Relaxed structures: amorphous Sb40S60

A learned potential made each cell by melting and quenching, and DFT then relaxed it at 0 K.

A cell of the glass, with its volume free (60 S and 40 Sb atoms), relaxed in r2SCAN+rVV10:
100
Lattice="14.1283 0 0 0 14.1283 0 0 0 14.1283" pbc="T T T"
S 5.503 2.752 0.017
S 1.728 5.842 0.139
S 12.675 2.712 0.523
S 12.726 8.042 0.644
S 8.635 1.443 0.667
S 0.954 0.144 0.788
Sb 1.432 8.145 0.974
S 10.238 5.246 1.192
S 7.573 11.389 1.33
S 3.968 8.105 1.532
Sb 6.234 13.484 1.508
Sb 7.293 3.357 1.609
S 4.022 12.286 1.728
S 9.77 9.124 2.013
S 6.962 7.054 2.114
S 12.982 11.121 2.371
Sb 1.652 2.724 2.641
S 4.518 4.589 2.838
Sb 12.147 8.921 2.945
Sb 5.225 10.629 3.198
S 10.551 13.804 3.193
Sb 13.671 5.573 3.406
S 0.845 7.698 3.373
S 3.517 1.394 3.627
S 13.955 1.373 3.607
Sb 8.6 11.304 3.629
S 6.966 1.961 3.656
Sb 8.795 7.517 3.651
Sb 5.17 6.817 3.787
S 10.921 3.125 4.19
S 6.449 12.445 4.434
Sb 12.493 12.736 4.352
S 1.369 4.342 4.561
Sb 5.215 3.216 4.793
S 7.548 9.31 4.806
S 3.342 10.451 4.862
S 6.868 5.423 5.135
Sb 2.12 13.925 5.141
Sb 9.926 1.102 5.154
S 12.528 6.222 5.451
S 11.273 10.975 5.634
Sb 13.599 2.477 5.805
Sb 10.24 4.896 5.859
S 11.973 0.5 6.48
Sb 0.958 9.763 6.671
S 1.49 1.463 6.815
S 3.917 13.519 6.768
Sb 4.589 11.118 6.875
S 0.331 12.268 6.86
S 8.175 3.351 7.039
S 1.583 7.03 6.992
S 5.341 7.98 7.198
S 8.963 7.322 7.364
S 4.101 4.862 7.568
Sb 6.824 5.89 7.616
Sb 12.31 11.664 7.812
Sb 6.508 1.041 7.931
S 11.338 4.145 7.986
S 8.805 0.165 8.263
S 13.282 9.423 8.367
S 2.754 10.162 8.366
Sb 13.888 6.211 8.52
Sb 3.506 7.145 8.593
S 0.662 3.961 9.08
Sb 9.404 3.17 9.211
Sb 3.688 3.148 9.304
S 5.785 13.236 9.407
Sb 10.218 6.94 9.454
Sb 8.017 12.3 9.619
S 6.12 2.666 9.811
Sb 2.49 13.384 10.197
S 8.687 5.271 10.415
S 0.05 12.948 10.419
S 0.656 7.04 10.691
Sb 6.826 8.02 10.683
S 9.133 8.774 10.725
S 5.882 10.314 10.674
Sb 11.146 13.788 10.936
S 11.636 2.046 11.043
S 3.544 4.736 11.183
Sb 0.297 10.575 11.196
S 11.977 10.289 11.273
Sb 1.034 4.726 11.453
S 2.583 1.28 11.596
S 8.861 13.23 11.781
S 11.926 5.513 12.238
S 3.001 12.041 12.243
S 3.335 8.37 12.257
Sb 7.177 1.465 12.755
Sb 5.11 9.954 13.016
Sb 13.685 1.092 13.102
S 6.734 8 13.146
S 6.04 13.423 13.119
Sb 10.789 3.551 13.312
S 11.715 13.57 13.367
S 0.224 11.075 13.614
Sb 4.163 6.534 13.712
Sb 10.632 7.015 13.744
Sb 11.953 10.92 13.691
Sb 3.177 14.109 13.71

A cell of the glass, with its volume free (60 S and 40 Sb atoms), relaxed in r2SCAN+rVV10:
100
Lattice="14.1191 0 0 0 14.1191 0 0 0 14.1191" pbc="T T T"
S 7.254 12.937 0.009
S 2.805 11.991 0.123
S 12.224 3.1 0.925
Sb 9.468 13.204 1.129
S 2.33 2.239 1.2
S 9.007 4.949 1.366
S 3.329 6.316 1.729
S 0.005 8.054 1.726
S 8.329 9.791 1.739
Sb 6.011 10.58 1.716
S 5.732 3.636 1.771
S 9.108 1.398 1.979
Sb 5.755 6.79 2.02
Sb 11.414 5.249 2.078
Sb 2.023 13.245 2.067
Sb 2.441 8.585 2.421
Sb 13.058 10.996 2.831
Sb 5.902 0.291 2.859
Sb 0.482 2.402 2.983
S 0.409 4.845 3.095
Sb 7.745 3.776 3.234
S 10.633 7.931 3.235
S 5.238 8.837 3.366
S 4.017 12.938 3.445
S 12.293 13.368 3.361
S 1.288 11.348 3.502
S 7.472 12.63 3.569
S 6.397 5.734 4.148
S 10.688 4.179 4.184
Sb 2.469 5.358 4.453
S 2.365 2.16 4.638
Sb 12.578 7.734 4.684
S 1.905 7.797 4.695
S 6.08 1.35 5.102
S 12.766 10.146 5.109
Sb 10.818 12.69 5.166
Sb 9.173 7.2 5.333
S 8.325 9.529 5.475
S 9.654 0.709 5.607
S 13.056 2.141 5.837
Sb 7.504 13.663 5.933
Sb 12.035 4.406 6.268
S 4.404 11.539 6.308
S 1.111 5.032 6.606
Sb 2.365 12.858 6.672
Sb 1.208 2.532 6.78
S 11.204 7.481 6.754
S 12.481 12.88 7.032
Sb 6.723 8.947 7.221
S 9.901 3.679 7.295
Sb 6.192 4.727 7.28
S 4.417 6.45 7.296
Sb 3.215 9.515 7.267
S 4.216 3.052 7.587
S 1.233 10.883 7.584
S 7.947 6.906 7.786
Sb 10.925 11.223 8.131
S 6.805 0.771 8.705
Sb 11.269 0.844 8.657
S 1.391 7.628 8.775
S 3.086 13.933 8.829
Sb 2.785 5.488 8.897
S 7.729 10.503 8.901
Sb 5.305 12.898 9.056
S 10.027 13.01 9.549
Sb 5.164 2.347 9.73
S 6.645 4.323 9.669
Sb 10.052 4.338 9.681
S 4.09 9.962 9.66
S 12.576 4.522 9.824
S 12.316 10.136 9.801
S 13.461 0.527 9.877
Sb 9.407 8.364 10.447
S 10.036 2.07 10.553
Sb 12.62 6.917 10.555
Sb 2.487 8.409 10.872
S 3.891 6.495 11.01
S 7.113 7.602 11.056
Sb 6.461 10.015 11.06
S 0.92 11.463 11.171
S 5.305 13.197 11.536
S 1.417 2.654 11.636
Sb 12.666 11.862 11.628
Sb 7.683 13.973 11.91
Sb 13.24 1.82 11.964
S 10.586 6.825 12.004
S 8.953 10.163 12.218
Sb 1.938 13.388 12.349
S 7.197 2.238 12.503
S -0.001 6.693 12.488
S 4.303 3.966 12.829
S 10.473 0.115 13.24
S 12.328 10.082 13.398
S 13.963 14.007 13.479
Sb 1.972 4.019 13.642
Sb 0.349 8.964 13.582
Sb 8.023 8.388 13.83
S 5.625 9.091 13.794
Sb 5.242 2.046 14.009
Sb 10.005 2.5 14.052

A cell of the glass, with its volume free (60 S and 40 Sb atoms), relaxed in r2SCAN+rVV10:
100
Lattice="14.1329 0 0 0 14.1329 0 0 0 14.1329" pbc="T T T"
Sb 6.261 12.997 0.15
Sb 10.354 10.219 0.204
S 12.704 8.626 0.432
Sb 14.057 10.753 0.424
Sb 1.647 0.39 0.518
Sb 3.674 10.839 0.617
S 4.004 1.115 0.773
S 9.235 3.564 0.801
S 1.829 9.471 1.531
Sb 1.256 4.832 1.591
Sb 11.742 3.189 1.668
S 10.154 13.681 1.677
S 7.348 8.482 1.796
Sb 9.59 6.491 1.98
Sb 8.149 0.98 2.1
S 0.254 2.822 2.483
S 12.638 11.205 2.521
S 6.679 13.137 2.529
S 3.425 4.614 2.705
S 1.559 13.311 2.678
Sb 13.172 13.579 2.875
S 11.585 5.31 3.004
Sb 8.723 9.94 3.227
S 10.56 8.343 3.316
Sb 3.312 2.284 3.61
S 8.047 5.596 3.694
Sb 0.035 9.249 4.03
S 5.711 2.675 4.056
S 4.491 10.264 4.126
Sb 5.474 8.047 4.613
Sb 9.631 4.174 4.886
S 1.188 11.133 5.161
S 12.447 13.426 5.207
S 8.207 0.535 5.279
S 1.476 7.513 5.258
S 7.654 8.977 5.305
S 4.427 13.669 5.334
Sb 5.871 11.651 5.626
S 13.364 4.345 5.66
S 12.387 9.417 5.774
Sb 0.352 2.191 6.043
S 2.713 2.813 6.004
Sb 5.991 1.377 6.14
S 10.713 6.065 6.197
S 9.806 11.452 6.395
S 7.693 4.172 6.593
Sb 13.389 11.506 6.6
Sb 3.722 5.653 6.727
S 5.153 7.67 7.027
Sb 0.142 7.337 7.248
Sb 9.414 13.724 7.232
S 10.811 2.586 7.567
Sb 8.724 6.773 7.585
S 4.648 10.959 7.675
Sb 2.911 12.674 7.675
Sb 12.204 4.595 7.826
Sb 8.537 10.298 8.192
S 7.187 13.379 8.258
S 1.998 6.12 8.406
S 0.219 2.686 8.469
S 4.927 4.339 8.507
S 10.224 8.562 8.505
S 0.743 9.412 8.501
S 3.871 0.558 8.722
Sb 8.687 3.209 8.665
Sb 0.268 0.305 9.307
S 9.425 5.392 9.525
S 9.562 11.482 10.104
S 2.284 11.936 10.053
S 12.146 0.19 10.22
Sb 3.193 4.088 10.25
Sb 13.153 9.55 10.275
S 6.669 8.317 10.475
Sb 4.449 9.588 10.601
Sb 7.732 12.952 10.669
S 12.778 7.171 10.877
Sb 3.505 13.873 11.047
Sb 6.224 5.929 11.118
S 5.659 11.689 11.211
S 1.34 1.069 11.35
S 10.068 2.657 11.5
S 3.82 6.156 11.529
Sb 12.522 2.235 11.616
S 4.842 2.682 11.553
S 0.871 9.57 11.964
S 9.655 8.504 12.773
Sb 0.055 7.438 12.883
S 11.706 11.725 12.949
Sb 10.027 4.71 12.953
S 4.011 9.076 13.034
Sb 7.235 8.769 13.301
Sb 10.319 13.801 13.348
S 2.321 12.414 13.385
S 1.88 3.784 13.522
S 6.923 6.285 13.463
S 8.261 11.704 13.462
S 12.449 1.011 13.731
S 12.418 4.539 13.781
S 7.346 1.055 13.884
Sb 4.282 3.408 13.875

A cell of the glass, with its volume free (60 S and 40 Sb atoms), relaxed in r2SCAN+rVV10:
100
Lattice="14.0829 0 0 0 14.0829 0 0 0 14.0829" pbc="T T T"
S 6.239 4.599 0.226
S 12.703 5.567 0.225
S 1.914 4.266 0.294
S 4.569 8.294 0.331
S 12.976 9.312 0.503
S 0.359 13.098 0.525
S 6.13 0.951 0.664
S 8.656 12.83 0.814
Sb 1.303 1.914 0.883
S 4.361 11.856 1.031
Sb 12.066 12.438 1.043
Sb 4.889 2.975 1.405
Sb 8.594 1.134 1.495
S 9.538 4.851 1.916
S 11.411 0.606 1.968
S 1.453 7.921 2.125
S 7.678 8.639 2.232
Sb 1.492 11.772 2.314
Sb 11.646 3.686 2.582
Sb 3.834 8.059 2.704
Sb 10.02 7.973 2.769
S 4.005 5.62 2.969
Sb 5.013 13.201 2.962
S 0.41 2.512 3.176
Sb 0.802 4.99 3.392
Sb 6.464 5.417 3.433
S 10.511 10.336 3.49
S 6.09 2.989 3.607
S 13.493 12.131 3.622
S 2.616 13.532 3.658
S 12.527 5.666 3.758
S 8.382 13.886 3.981
S 5.396 11.033 4.106
Sb 12.774 9.873 4.342
Sb 10.869 0.156 4.415
S 10.624 2.609 4.69
S 1.984 10.014 4.978
S 9.537 7.214 5.073
Sb 7.284 8.194 5.667
S 6.18 5.981 5.819
Sb 7.829 1.443 5.881
S 0.994 5.149 5.863
Sb 3.801 11.463 5.882
Sb 0.068 2.285 6.427
Sb 3.362 4.196 6.36
S 8.699 11.154 6.465
Sb 2.569 8.113 6.636
S 12.345 10.733 6.586
Sb 11.747 4.763 6.926
S 6.284 13.824 6.949
S 13.507 14.02 6.953
S 4.655 9.448 7.148
S 9.722 0.571 7.212
S 2.379 2.114 7.263
S 5.725 3.184 7.609
Sb 0.532 11.236 7.586
Sb 9.892 9.398 7.743
S 9.505 4.682 8.008
S 7.809 7.955 8.036
S 12.565 6.784 8.075
Sb 8.202 12.84 8.204
S 12.994 3.197 8.425
S 3.219 5.715 8.365
S 1.159 8.946 8.462
S 2.999 12.353 9.189
Sb 12.841 0.042 9.331
Sb 4.921 1.552 9.261
Sb 5.539 5.301 9.262
S 13.344 11.692 9.676
Sb 10.985 6.872 9.907
Sb 3.913 10.15 9.935
S 6.195 11.221 9.871
Sb 9.794 3.231 9.961
S 9.725 10.44 10.039
S 0.849 0.955 10.221
S 7.154 1.088 10.226
Sb 7.572 9.341 10.675
S 4.563 3.596 10.85
S 11.609 4.678 10.943
S 8.071 4.578 11.128
S 12.73 8.156 11.122
S 5.204 7.247 11.166
Sb 1.724 12.977 11.275
Sb 6.823 2.695 12.211
S 3.492 0.392 12.277
S 3.613 10.821 12.335
S 1.584 7.28 12.4
Sb 9.243 13.316 12.54
Sb 0.101 4.359 12.707
Sb 11.366 9.383 12.694
S 11.667 13.008 12.667
Sb 5.122 12.706 12.893
S 9.3 1.687 13.005
Sb 3.884 6.299 12.976
S 7.621 10.14 13.06
S 9.825 7.387 13.18
S 13.431 2.122 13.505
Sb 10.42 4.962 13.6
Sb 7.297 7.875 13.988
Sb 1.327 9.094 14.008

A cell of the glass, with its volume free (60 S and 40 Sb atoms), relaxed in r2SCAN+rVV10:
100
Lattice="14.1521 0 0 0 14.1521 0 0 0 14.1521" pbc="T T T"
S 0.727 13.299 0.301
S 10.308 3.211 0.395
S 11.563 6.707 0.544
Sb 1.73 10.274 0.507
Sb 6.423 13.575 0.642
S 4.721 11.745 0.774
Sb 2.734 0.44 0.898
Sb 12.613 2.42 0.898
S 7.035 3.757 0.866
S 1.681 2.685 0.99
S 9.447 9.279 0.996
S 13.682 9.286 0.961
S 2.75 8.105 1.156
Sb 8.897 6.852 1.262
Sb 14.065 5.993 1.646
S 6.324 7.49 1.842
S 8.337 12.568 1.803
Sb 7.438 10.154 2.171
Sb 5.472 4.664 2.515
S 13.039 4.034 2.774
Sb 0.23 12.797 2.828
S 2.296 5.421 2.868
S 1.672 10.849 2.925
S 10.835 0.462 3.11
S 2.238 0.058 3.317
Sb 8.847 2.031 3.377
S 4.407 2.486 3.41
Sb 1.931 2.97 3.425
S 13.8 7.347 3.739
Sb 10.943 8.639 4.024
S 11.889 10.89 4.047
S 7.394 4.55 4.107
Sb 5.52 13.834 4.307
S 8.559 9.509 4.378
S 3.268 8.465 4.528
Sb 12.035 1.593 4.931
Sb 8.789 12.136 4.924
S 10.207 3.29 4.967
Sb 1.665 6.599 4.999
S 6.335 11.582 4.958
S 7.652 0.626 5.255
Sb 5.444 7.71 5.421
S 0.37 12.675 5.718
S 4.389 5.535 5.812
Sb 6.058 3.737 6.128
Sb 2.223 10.939 6.231
S 0.409 9.262 6.373
Sb 12.763 10.974 6.386
S 4.291 13.827 6.436
S 11.056 8.356 6.495
S 11.087 0.166 6.676
Sb 2.291 1.21 6.722
Sb 11.824 5.966 6.711
S 9.126 11.473 7.293
S 13.618 2.779 7.495
S 3.452 3.144 7.461
S 7.296 5.225 7.641
S 4.939 8.685 7.622
S 13.851 6.193 8.055
Sb 7.391 12.977 8.209
Sb 12.982 0.44 8.337
Sb 9.063 3.66 8.299
Sb 7.211 8.964 8.539
S 2.049 10.996 8.701
S 10.518 5.605 8.75
S 1.948 0.335 9.034
Sb 2.537 5.593 9.021
S 6.099 1.553 9.201
Sb 3.669 12.738 9.293
S 9.092 0.051 9.507
S 11.984 11.927 9.622
Sb 13.186 3.812 9.732
Sb 14.093 8.259 9.797
S 6.696 11.094 9.783
S 4.666 4.941 10.114
Sb 3.943 2.552 10.18
S 2.269 7.721 10.294
S 12.264 1.472 10.413
S 6.597 7.654 10.518
S 1.375 4.028 10.583
S 8.748 3.596 10.739
S 9.956 9.245 10.805
Sb 7.655 1.409 11.078
Sb 10.047 11.784 11.161
Sb 13.526 12.51 11.519
S 3.201 12.752 11.736
S 13.314 6.992 11.803
S 0.226 10.189 11.816
Sb 7.95 8.846 12.174
Sb 4.996 11.222 12.472
S 6.957 12.719 12.528
S 4.863 2.189 12.618
Sb 5.943 4.362 12.823
Sb 11.24 4.912 12.949
S 8.425 6.566 13.035
Sb 12.419 8.98 13.018
S 11.644 12.238 13.069
S 13.47 3.904 13.268
S 3.978 5.41 13.888
Sb 4.751 7.715 14.026

A cell of the glass, with its volume free (60 S and 40 Sb atoms), relaxed in r2SCAN+rVV10:
100
Lattice="13.9834 0 0 0 13.9834 0 0 0 13.9834" pbc="T T T"
Sb 11.234 5.08 0.035
S 13.55 9.839 0.012
Sb 8.433 8.021 0.477
S 7.538 11.308 0.785
Sb 5.49 12.588 0.785
S 0.739 3.228 0.99
Sb 8.968 13.708 1.149
S 1.864 7.341 1.152
S 5.478 8.344 1.232
Sb 1.235 12.855 1.239
S 6.708 0.71 1.345
S 13.159 0.14 1.737
S 10.037 2.063 1.74
S 4.755 5.062 1.815
S 8.371 6.09 1.966
Sb 3.235 9.205 1.99
S 10.025 9.16 1.976
S 2.676 0.303 2.657
S 12.161 6.338 2.769
Sb 5.739 6.842 3.219
Sb 8.359 2.832 3.297
Sb 4.202 3.307 3.483
S 0.705 10.297 3.532
Sb 10.088 7.297 3.6
Sb 12.283 11.103 3.641
S 1.888 4.069 3.863
S 4.285 11.556 3.895
Sb 12.486 3.916 4.024
S 3.582 7.975 4.181
Sb 7.461 12.064 4.218
S 7.081 9.512 4.511
Sb 0.116 8.181 4.652
S 10.06 3.973 4.846
Sb 2.421 13.039 4.752
S 8.084 0.976 4.87
Sb 10.841 0.204 5.031
S 9.801 11.85 5.021
S 11.838 9.132 5.134
S 4.928 4.711 5.401
S 12.912 12.685 5.385
S 13.309 1.905 5.631
Sb 5.005 10.055 5.694
S 3.691 0.836 5.806
Sb 2.568 5.464 5.763
S 13.274 5.309 5.954
S 6.453 12.134 6.483
S 0.916 8.674 6.955
S 7.86 5.931 7.292
Sb 10.312 6.286 7.263
Sb 8.883 2.621 7.358
S 2.277 3.493 7.398
S 10.448 0.684 7.477
Sb 13.594 3.347 7.498
Sb 13.736 10.656 7.899
Sb 4.409 13.799 7.942
S 5.841 1.837 8.022
S 8.816 9.475 7.997
S 2.007 11.688 8.045
Sb 8.841 12.196 7.986
S 4.119 6.567 8.183
Sb 6.713 7.958 8.174
S 10.755 4.073 8.298
S 13.605 0.032 9.089
Sb 2.865 4.714 9.522
S 0.924 6.219 9.531
S 11.055 7.167 9.487
Sb 2.933 8.376 9.473
S 3.024 0.848 9.725
S 4.812 10.088 9.685
S 10.738 11.692 9.658
S 7.255 12.941 9.713
S 8.722 2.095 9.944
Sb 1.534 12.907 10.223
S 6.034 4.349 10.309
Sb 9.454 8.809 10.33
S 0.106 9.872 10.326
Sb 6.254 1.854 10.442
S 7.343 7.507 10.521
Sb 11.579 13.849 10.516
Sb 13.122 4.805 10.793
Sb 8.92 4.363 11.08
S 0.926 3.117 11.344
S 3.846 7.303 11.571
Sb 12.277 10.307 11.96
Sb 7.878 11.973 11.972
S 11.038 3.376 12.145
Sb 5.071 9.443 12.068
S 5.519 12.671 12.283
S 12.655 12.697 12.392
S 9.074 0.026 12.678
Sb 5.704 4.797 12.784
S 9.967 6.861 12.842
S 13.289 6.037 12.924
Sb 1.342 8.422 12.98
S 4.081 2.949 13.097
S 7.761 3.474 13.113
S 2.97 10.369 13.077
Sb 2.028 4.39 13.245
S 1.819 0.258 13.263
Sb 13.662 1.438 13.637
